Relaxed structures: I-42d ZnSnP2(110) on F-43m BeTe(110)

1 cell of ZnSnP2(110) on 2 of BeTe(110), with [1-1-1] along [1-1-2]; the film is strained by +0.2% and +0.0% in the plane and +0.0% along its normal. The learned potential PET-MAD placed the film on the substrate, for up to three pairs of terminations. DFT then relaxed up to 6 Å on each side of the interface, with the rest of the substrate held and the rest of the film rigid, and the same atoms of each slab alone.

The interface (20 Be, 24 P, 12 Sn, 20 Te and 12 Zn atoms), relaxed in r2SCAN+rVV10:
88
Lattice="3.9915 5.6448 0 -3.9915 5.6448 0 0 0 56" pbc="T T F"
Te 0.005 1.301 6.924
Te 0.005 6.946 6.924
Be -1.991 8.058 7.565
Be 2.001 8.058 7.565
Be 0.002 0.013 9.005
Be 0.002 5.658 9.005
Te -1.993 4.237 9.088
Te 1.998 4.237 9.088
Te 0.002 1.399 11.052
Te 0.002 7.044 11.052
Be -1.994 8.457 11.078
Be 1.998 8.457 11.078
Be 0 0 13.049
Te -1.996 4.234 13.049
Te 1.996 4.234 13.049
Be 0 5.645 13.049
Te 0 1.411 15.044
Be -1.996 2.822 15.044
Be 1.996 2.822 15.044
Te 0 7.056 15.044
Be 0 0 17.04
Te -1.996 4.234 17.04
Te 1.996 4.234 17.04
Be 0 5.645 17.04
Te 0 1.411 19.036
Be -1.996 2.822 19.036
Be 1.996 2.822 19.036
Te 0 7.056 19.036
Be 0.001 0.004 21.033
Te -2.001 4.237 21.014
Te 1.991 4.242 21.011
Be -0.01 5.647 21.034
Te -0.013 1.411 23.03
Be -2.002 2.833 23.003
Te -0.006 7.057 23.036
Be -2.009 8.443 22.966
Te 1.989 4.295 24.903
Te -2.013 4.221 24.979
Be -3.945 5.691 25.097
Be -0.07 5.661 25.08
P -0.118 1.116 26.926
P 0.076 6.852 26.863
Sn -2.072 8.158 27.09
Zn 2.035 8.198 27.063
P -2.116 4.023 28.887
Sn -0.019 5.405 28.947
Zn -0.022 11.105 28.893
P 2.079 4.023 29.076
P 0.062 1.185 30.844
P -0.11 6.836 31.021
Zn -2.026 8.239 30.964
Sn 1.976 8.246 30.953
P 1.884 4.017 32.851
Zn -0.023 5.429 32.937
Sn -0.023 11.07 32.936
P -1.931 4.018 33.022
P 0.064 6.842 34.842
Sn -2.02 8.247 34.927
Zn 1.974 8.25 34.928
P -0.111 1.194 35.013
P -2.107 4.017 36.832
Sn -0.023 5.425 36.918
Zn -0.023 11.074 36.919
P 2.061 4.018 37.004
P 0.064 1.198 38.824
Zn -2.018 8.25 38.909
Sn 1.972 8.247 38.908
P -0.111 6.839 38.995
P 1.884 4.017 40.813
Zn -0.023 5.429 40.9
Sn -0.023 11.07 40.899
P -1.931 4.018 40.985
P 0.064 6.842 42.805
Sn -2.02 8.247 42.889
Zn 1.974 8.25 42.89
P -0.111 1.194 42.976
P -2.106 4.002 44.788
Sn -0.031 5.424 44.871
Zn -0.021 11.062 44.863
P 2.052 4.004 44.988
P 0.096 1.218 46.776
P -0.129 6.85 46.946
Sn 1.98 8.22 46.884
Zn -2.015 8.317 47.003
Zn 0.03 5.064 48.445
Sn -0.108 10.693 48.466
P -1.966 3.898 49.029
P 1.889 3.846 49.094

The strained slab of I-42d ZnSnP2(110) alone (24 P, 12 Sn and 12 Zn atoms), relaxed in r2SCAN+rVV10:
48
Lattice="3.9915 5.6448 0 -3.9915 5.6448 0 0 0 35.84" pbc="T T F"
P -0.124 1.007 6.733
P 0.03 6.711 6.801
Sn -2.116 7.848 7.381
Zn 2.015 7.859 7.412
Zn -0.011 11.136 8.839
P -2.129 4.013 8.885
Sn -0.024 5.393 8.941
P 2.093 4.039 9.052
P 0.051 1.179 10.844
P -0.12 6.814 11.038
Zn -2.02 8.233 10.972
Sn 1.956 8.238 10.966
P 1.876 4.013 12.858
Zn -0.031 5.425 12.944
Sn -0.031 11.066 12.943
P -1.939 4.014 13.029
P 0.056 6.838 14.849
Sn -2.028 8.243 14.934
Zn 1.966 8.246 14.935
P -0.119 1.19 15.02
P -2.116 4.013 16.839
Sn -0.031 5.421 16.925
Zn -0.031 11.07 16.925
P 2.053 4.014 17.011
P 0.056 1.193 18.83
Zn -2.026 8.246 18.916
Sn 1.964 8.243 18.915
P -0.119 6.835 19.002
P 1.876 4.013 20.82
Zn -0.031 5.425 20.907
Sn -0.031 11.066 20.906
P -1.939 4.014 20.992
P 0.056 6.838 22.812
Sn -2.028 8.243 22.896
Zn 1.966 8.246 22.897
P -0.119 1.19 22.983
P -2.114 3.998 24.795
Sn -0.039 5.42 24.878
Zn -0.029 11.058 24.87
P 2.044 4 24.995
P 0.088 1.214 26.783
Sn 1.972 8.216 26.891
P -0.137 6.846 26.953
Zn -2.023 8.313 27.01
Zn 0.021 5.059 28.452
Sn -0.116 10.688 28.473
P -1.974 3.894 29.036
P 1.881 3.842 29.101
